Relaxed structures: I41/amd LuVO4(100) on Pnma Ca2GeO4(101)

2 cells of LuVO4(100) on 1 of Ca2GeO4(101), with [010] along [010]; the film is strained by +0.9% and −2.5% in the plane and +0.5% along its normal. The learned potential PET-MAD placed the film on the substrate, for up to three pairs of terminations. DFT then relaxed up to 6 Å on each side of the interface, with the rest of the substrate held and the rest of the film rigid, and the same atoms of each slab alone.

The strained slab of I41/amd LuVO4(100) alone (24 Lu, 96 O and 24 V atoms), relaxed in r2SCAN+rVV10:
144
Lattice="6.7692 0 0 0 12.5038 0 0 0 33.6" pbc="T T F"
O 1.909 1.145 6.832
O 5.283 1.98 6.833
O 1.909 7.397 6.832
O 5.283 8.232 6.833
V 5.29 0.824 8.011
V 1.903 2.303 8.008
O 0.633 3.484 7.954
O 3.176 3.482 7.972
O 4.016 5.898 7.975
O 6.559 5.894 7.957
V 5.29 7.076 8.011
V 1.903 8.555 8.008
O 0.633 9.736 7.954
O 3.176 9.734 7.972
O 4.016 12.15 7.975
O 6.559 12.146 7.957
Lu 5.29 3.898 8.175
Lu 1.903 5.479 8.173
Lu 5.29 10.15 8.175
Lu 1.903 11.731 8.173
O 1.889 1.264 9.392
O 5.303 1.865 9.393
O 1.889 7.516 9.392
O 5.303 8.117 9.393
O 5.292 4.343 10.277
O 1.9 5.038 10.276
O 5.292 10.595 10.277
O 1.9 11.29 10.276
Lu 1.903 0.83 11.545
Lu 5.29 2.3 11.547
Lu 1.903 7.082 11.545
Lu 5.29 8.552 11.547
O 4.008 0.326 11.556
O 6.574 0.301 11.593
O 0.618 2.829 11.593
O 3.185 2.804 11.557
V 1.913 3.931 11.578
V 5.28 5.451 11.578
O 4.008 6.578 11.556
O 6.574 6.553 11.593
O 0.618 9.081 11.593
O 3.185 9.056 11.557
V 1.913 10.183 11.578
V 5.28 11.703 11.578
O 5.227 4.386 12.892
O 1.966 4.997 12.891
O 5.227 10.638 12.892
O 1.966 11.249 12.891
O 1.858 1.255 13.726
O 5.334 1.875 13.729
O 1.858 7.507 13.726
O 5.334 8.127 13.729
O 0.649 3.431 15.048
O 6.542 5.952 15.048
O 0.649 9.683 15.048
O 6.542 12.204 15.048
V 5.274 0.812 15.055
V 1.916 2.317 15.053
O 3.204 3.44 15.06
Lu 5.296 3.936 15.054
Lu 1.89 5.441 15.055
O 3.982 5.946 15.06
V 5.274 7.064 15.055
V 1.916 8.568 15.053
O 3.204 9.691 15.06
Lu 5.296 10.188 15.054
Lu 1.89 11.692 15.055
O 3.982 12.198 15.06
O 1.843 1.26 16.383
O 5.35 1.871 16.381
O 1.843 7.512 16.383
O 5.35 8.123 16.381
O 5.243 4.381 17.217
O 1.949 5.001 17.22
O 5.243 10.633 17.217
O 1.949 11.253 17.22
O 4.034 0.305 18.539
Lu 1.912 0.81 18.545
Lu 5.275 2.315 18.546
O 3.157 2.826 18.539
V 1.889 3.938 18.546
V 5.301 5.443 18.544
O 4.034 6.557 18.539
Lu 1.912 7.062 18.545
Lu 5.275 8.566 18.546
O 3.157 9.078 18.539
V 1.889 10.19 18.546
V 5.301 11.694 18.544
O 6.589 0.314 18.55
O 0.598 2.82 18.551
O 6.589 6.566 18.55
O 0.598 9.072 18.551
O 5.227 4.386 19.874
O 1.966 4.997 19.872
O 5.227 10.638 19.874
O 1.966 11.249 19.872
O 1.858 1.255 20.707
O 5.334 1.875 20.71
O 1.858 7.507 20.707
O 5.334 8.127 20.71
V 5.297 0.816 22.029
V 1.895 2.313 22.026
O 0.623 3.434 22.039
O 3.184 3.418 22.027
O 6.567 5.942 22.04
O 4.004 5.969 22.029
V 5.297 7.068 22.029
V 1.895 8.565 22.026
O 0.623 9.686 22.039
O 3.184 9.67 22.027
O 4.004 12.221 22.029
O 6.567 12.194 22.04
Lu 5.285 3.961 22.068
Lu 1.904 5.42 22.065
Lu 5.285 10.213 22.068
Lu 1.904 11.672 22.065
O 1.898 1.226 23.339
O 5.293 1.903 23.341
O 1.898 7.478 23.339
O 5.293 8.155 23.341
O 5.288 4.401 24.244
O 1.91 4.979 24.242
O 5.288 10.652 24.244
O 1.91 11.231 24.242
Lu 1.902 0.768 25.461
Lu 5.288 2.348 25.465
Lu 1.902 7.02 25.461
Lu 5.288 8.6 25.465
V 1.907 3.945 25.631
V 5.288 5.426 25.636
V 1.907 10.197 25.631
V 5.288 11.678 25.636
O 4.019 0.345 25.689
O 6.556 0.349 25.696
O 0.634 2.779 25.682
O 3.174 2.771 25.686
O 4.019 6.597 25.689
O 6.556 6.601 25.696
O 0.634 9.031 25.682
O 3.174 9.023 25.686
O 5.286 4.269 26.814
O 1.9 5.098 26.811
O 5.286 10.521 26.814
O 1.9 11.35 26.811
